Relaxed structures: P-6m2 MoP(10-10) on Fm-3m CdO(100)

1 cell of MoP(10-10) on 1 of CdO(100), with [1-210] along [011]; the film is strained by +4.6% and +3.0% in the plane and −2.4% along its normal. The learned potential PET-MAD placed the film on the substrate, for up to three pairs of terminations. DFT then relaxed up to 6 Å on each side of the interface, with the rest of the substrate held and the rest of the film rigid, and the same atoms of each slab alone.

The interface (10 Cd, 5 Mo, 10 O and 5 P atoms), relaxed in r2SCAN+rVV10:
30
Lattice="3.3274 0 0 0 3.3274 0 0 0 48" pbc="T T F"
Cd 1.665 1.662 6.69
O 0 3.326 6.682
O 1.66 1.662 9.026
Cd 3.325 3.325 9.014
O 0 0 11.354
Cd 1.664 1.664 11.354
Cd 0 0 13.707
O 1.664 1.664 13.707
O 0 0 16.059
Cd 1.664 1.664 16.059
Cd 0 0 18.412
O 1.664 1.664 18.412
O 0 0 20.765
Cd 1.664 1.664 20.765
Cd 0 0 23.118
O 1.664 1.664 23.118
Cd 1.664 1.664 25.412
O 0 0 25.603
Cd 0 0.001 27.868
O 1.663 1.664 28.027
P 1.663 1.665 29.761
Mo 0 0.001 30.733
P 0 1.665 32.552
Mo 1.663 0.001 33.408
P 1.664 1.664 35.248
Mo 3.327 0.002 36.142
P 3.325 1.667 37.988
Mo 1.66 0.005 38.867
P 1.654 1.67 40.777
Mo 3.316 0.007 41.345

The strained slab of P-6m2 MoP(10-10) alone (5 Mo and 5 P atoms), relaxed in r2SCAN+rVV10:
10
Lattice="3.3274 0 0 0 3.3274 0 0 0 25.6" pbc="T T F"
P 1.663 1.666 6.936
Mo 3.326 0.002 7.9
P 3.326 1.666 9.677
Mo 1.662 0.003 10.553
P 1.663 1.666 12.386
Mo 3.325 0.004 13.28
P 3.324 1.669 15.126
Mo 1.659 0.007 16.005
P 1.653 1.672 17.915
Mo 3.315 0.009 18.482
